Relaxed structures: Pmn21 Te2SO7(010) on P-3m1 CaMg2Sb2(10-11)

2 cells of Te2SO7(010) on 2 of CaMg2Sb2(10-11), with [001] along [1-210]; the film is strained by +1.2% and −3.1% in the plane and +1.9% along its normal. The learned potential PET-MAD placed the film on the substrate, for up to three pairs of terminations. DFT then relaxed up to 6 Å on each side of the interface, with the rest of the substrate held and the rest of the film rigid, and the same atoms of each slab alone.

The interface (14 Ca, 28 Mg, 84 O, 12 S, 28 Sb and 24 Te atoms), relaxed in r2SCAN+rVV10:
190
Lattice="4.6518 0 0 0 17.0939 0 0 0 61.44" pbc="T T F"
Mg 4.651 2.035 6.638
Mg 2.325 10.582 6.638
Sb 2.325 3.494 7.004
Sb 4.651 12.041 7.004
Ca 4.65 5.756 7.48
Ca 2.325 14.303 7.48
Sb 2.325 7.971 7.574
Sb 4.65 16.518 7.574
Mg 2.325 0.816 8.446
Mg 4.651 9.363 8.446
Mg 2.328 3.855 9.843
Mg 0.002 12.402 9.843
Sb 0 5.334 10.618
Sb 2.325 13.881 10.618
Ca 2.326 7.624 10.882
Ca 0 16.171 10.882
Sb 2.326 1.319 11.231
Sb 0 9.866 11.231
Mg 0 2.77 11.978
Mg 2.326 11.317 11.978
Mg 0 5.781 13.414
Mg 2.326 14.328 13.414
Sb 2.326 7.232 14.161
Sb 0 15.779 14.161
Ca 2.326 0.952 14.472
Ca 0 9.498 14.472
Sb 0 3.218 14.784
Sb 2.326 11.765 14.784
Mg 2.326 4.669 15.531
Mg 0 13.216 15.531
Mg 2.326 7.68 16.967
Mg 0 16.227 16.967
Sb 2.326 0.584 17.714
Sb 0 9.131 17.714
Ca 0 2.85 18.025
Ca 2.326 11.397 18.025
Sb 2.326 5.117 18.337
Sb 0 13.664 18.337
Mg 0 6.568 19.084
Mg 2.326 15.115 19.084
Mg 2.326 1.032 20.52
Mg 0 9.579 20.52
Sb 0 2.482 21.267
Sb 2.326 11.029 21.267
Ca 2.326 4.749 21.578
Ca 0 13.296 21.578
Sb 0 7.016 21.89
Sb 2.326 15.563 21.89
Mg 2.326 8.467 22.637
Mg 0 17.014 22.637
Mg 0 2.93 24.073
Mg 2.326 11.477 24.073
Sb 2.326 4.386 24.793
Sb 4.649 12.933 24.813
Ca 4.644 6.639 25.178
Ca 2.328 15.174 25.199
Sb 0.026 0.373 25.415
Sb 2.295 8.934 25.422
Mg 2.36 1.841 26.219
Mg 4.612 10.398 26.251
Mg 2.363 4.884 27.619
Mg 4.603 13.416 27.659
Sb 0.009 6.327 28.416
Sb 2.303 14.855 28.471
Ca 2.281 8.546 28.56
Ca 0.032 17.083 28.554
Sb 2.444 2.242 29.016
Sb 4.516 10.804 29.069
Mg 0.139 3.754 29.641
Mg 2.157 12.314 29.78
O 0.904 4.249 31.475
O 1.548 12.761 31.694
S 0.447 4.263 32.846
S 0.758 12.786 32.904
O 4.553 11.573 33.02
O 4.565 14.007 32.985
O 4.267 3.032 33.075
O 4.269 5.492 33.071
O 1.561 4.271 33.819
O 1.691 12.798 34.093
Te 3.164 2.514 34.898
Te 3.17 6.043 34.899
Te 3.269 11.055 34.859
Te 3.281 14.544 34.853
O 0.188 1.847 35.52
O 3.711 4.273 35.459
O 0.203 6.683 35.52
O 0.262 10.331 35.485
O 3.873 12.806 35.454
O 0.272 15.279 35.475
O 2.578 10.929 36.731
O 2.593 14.707 36.722
O 2.522 2.41 36.797
O 2.537 6.139 36.8
O 1.454 0.013 36.874
O 1.458 8.532 36.879
Te 0.859 1.761 37.426
Te 0.871 6.783 37.428
Te 0.906 10.297 37.384
Te 0.918 15.338 37.379
O 1.064 4.273 38.506
O 3.952 8.545 38.486
O 1.071 12.821 38.508
O 3.952 17.092 38.486
O 2.038 1.223 39.307
O 2.046 7.319 39.308
O 2.038 9.77 39.307
O 2.046 15.866 39.308
S 2.876 0.001 39.484
S 2.876 8.548 39.484
S 0.546 4.273 39.878
S 0.546 12.82 39.878
O 4.366 3.048 40.06
O 4.365 5.498 40.06
O 4.366 11.595 40.06
O 4.365 14.045 40.06
O 1.622 4.274 40.875
O 3.389 8.545 40.855
O 1.622 12.821 40.875
O 3.389 17.092 40.855
Te 3.224 2.494 41.951
Te 3.226 6.05 41.958
Te 3.224 11.041 41.951
Te 3.226 14.597 41.958
O 3.741 4.271 42.489
O 3.741 12.817 42.489
O 0.255 1.875 42.572
O 0.259 6.66 42.578
O 0.255 10.421 42.572
O 0.259 15.207 42.578
O 2.569 2.387 43.848
O 2.569 10.934 43.848
O 1.407 0.001 43.944
O 2.582 6.154 43.856
O 1.407 8.547 43.944
O 2.582 14.701 43.856
Te 0.887 1.778 44.474
Te 0.898 6.768 44.479
Te 0.887 10.325 44.474
Te 0.898 15.315 44.479
O 3.952 8.545 45.546
O 3.952 17.092 45.546
O 1.073 4.276 45.571
O 1.073 12.822 45.571
O 2.038 1.223 46.367
O 2.046 7.319 46.368
O 2.038 9.77 46.367
O 2.046 15.866 46.368
S 2.876 0.001 46.544
S 2.876 8.548 46.544
S 0.546 4.273 46.938
S 0.546 12.82 46.938
O 4.366 3.048 47.12
O 4.365 5.498 47.12
O 4.366 11.595 47.12
O 4.365 14.045 47.12
O 1.622 4.274 47.935
O 3.389 8.545 47.915
O 1.622 12.821 47.935
O 3.389 17.092 47.915
Te 3.198 2.515 49.034
Te 3.217 6.038 49.035
Te 3.198 11.062 49.034
Te 3.217 14.585 49.035
O 3.807 4.272 49.554
O 3.807 12.819 49.554
O 0.194 1.833 49.685
O 0.223 6.695 49.682
O 0.194 10.38 49.685
O 0.223 15.242 49.682
O 2.509 2.482 50.928
O 2.541 6.092 50.936
O 2.509 11.028 50.928
O 2.541 14.639 50.936
O 1.478 0.005 50.966
O 1.478 8.552 50.966
Te 0.879 1.727 51.586
Te 0.9 6.822 51.589
Te 0.879 10.274 51.586
Te 0.9 15.369 51.589
O 3.968 0.002 52.411
O 3.968 8.548 52.411
O 2.11 1.233 53.345
O 2.104 7.331 53.349
O 2.11 9.78 53.345
O 2.104 15.878 53.349
S 2.967 0.007 53.551
S 2.967 8.554 53.551
O 3.576 0.006 54.831
O 3.576 8.553 54.831

The strained slab of Pmn21 Te2SO7(010) alone (84 O, 12 S and 24 Te atoms), relaxed in r2SCAN+rVV10:
120
Lattice="4.6518 0 0 0 17.0939 0 0 0 38.4" pbc="T T F"
O 1.316 4.291 7.64
O 1.314 12.838 7.639
S 0.663 4.291 8.897
S 0.661 12.838 8.896
O 4.449 3.072 9.09
O 4.45 5.51 9.093
O 4.449 11.618 9.09
O 4.45 14.057 9.092
O 1.647 4.289 10.067
O 1.645 12.835 10.067
Te 3.215 2.572 10.845
Te 3.215 11.118 10.845
Te 3.217 6.008 10.851
Te 3.217 14.554 10.851
O 0.19 1.825 11.496
O 3.798 4.288 11.475
O 0.192 6.751 11.502
O 0.19 10.371 11.496
O 3.799 12.834 11.474
O 0.192 15.298 11.501
O 2.525 2.439 12.731
O 2.526 6.139 12.735
O 2.525 10.986 12.729
O 2.525 14.685 12.734
O 1.464 0.015 12.861
O 1.466 8.563 12.861
Te 0.876 1.773 13.382
Te 0.879 6.806 13.389
Te 0.877 10.32 13.382
Te 0.879 15.352 13.389
O 3.951 0.015 14.474
O 1.065 4.291 14.495
O 3.951 8.562 14.474
O 1.064 12.838 14.494
O 2.037 1.241 15.295
O 2.045 7.337 15.295
O 2.037 9.788 15.295
O 2.045 15.883 15.295
S 2.875 0.018 15.471
S 2.875 8.565 15.471
S 0.545 4.291 15.866
S 0.545 12.838 15.866
O 4.365 3.066 16.048
O 4.364 5.515 16.047
O 4.365 11.613 16.048
O 4.364 14.062 16.047
O 3.389 0.015 16.843
O 3.389 8.562 16.843
O 1.621 4.292 16.863
O 1.621 12.839 16.863
Te 3.223 2.512 17.939
Te 3.226 6.067 17.946
Te 3.223 11.059 17.939
Te 3.226 14.614 17.946
O 3.741 4.288 18.477
O 3.741 12.835 18.477
O 0.254 1.892 18.559
O 0.258 6.678 18.566
O 0.254 10.439 18.559
O 0.258 15.225 18.566
O 2.568 2.404 19.835
O 2.581 6.172 19.844
O 2.568 10.951 19.835
O 2.581 14.719 19.844
O 1.406 0.018 19.932
O 1.406 8.565 19.932
Te 0.886 1.795 20.461
Te 0.898 6.786 20.467
Te 0.886 10.342 20.461
Te 0.898 15.333 20.467
O 3.951 0.015 21.534
O 3.951 8.562 21.534
O 1.073 4.293 21.559
O 1.073 12.84 21.559
O 2.037 1.241 22.355
O 2.045 7.337 22.355
O 2.037 9.788 22.355
O 2.045 15.883 22.355
S 2.875 0.018 22.532
S 2.875 8.565 22.532
S 0.545 4.291 22.926
S 0.545 12.838 22.926
O 4.365 3.066 23.108
O 4.364 5.515 23.107
O 4.365 11.613 23.108
O 4.364 14.062 23.107
O 3.389 0.015 23.903
O 1.621 4.292 23.923
O 3.389 8.562 23.903
O 1.621 12.839 23.923
Te 3.197 2.533 25.021
Te 3.216 6.056 25.023
Te 3.197 11.08 25.021
Te 3.216 14.603 25.023
O 3.806 4.29 25.542
O 3.806 12.837 25.542
O 0.193 1.851 25.673
O 0.222 6.713 25.67
O 0.193 10.398 25.673
O 0.222 15.26 25.67
O 2.508 2.499 26.916
O 2.54 6.109 26.923
O 2.508 11.046 26.916
O 2.54 14.656 26.923
O 1.477 0.022 26.954
O 1.477 8.569 26.954
Te 0.878 1.745 27.574
Te 0.899 6.84 27.577
Te 0.878 10.292 27.574
Te 0.899 15.387 27.577
O 3.967 0.019 28.398
O 3.967 8.566 28.398
O 2.109 1.25 29.332
O 2.103 7.349 29.337
O 2.109 9.797 29.332
O 2.103 15.896 29.337
S 2.966 0.025 29.539
S 2.966 8.572 29.539
O 3.576 0.024 30.818
O 3.576 8.571 30.818
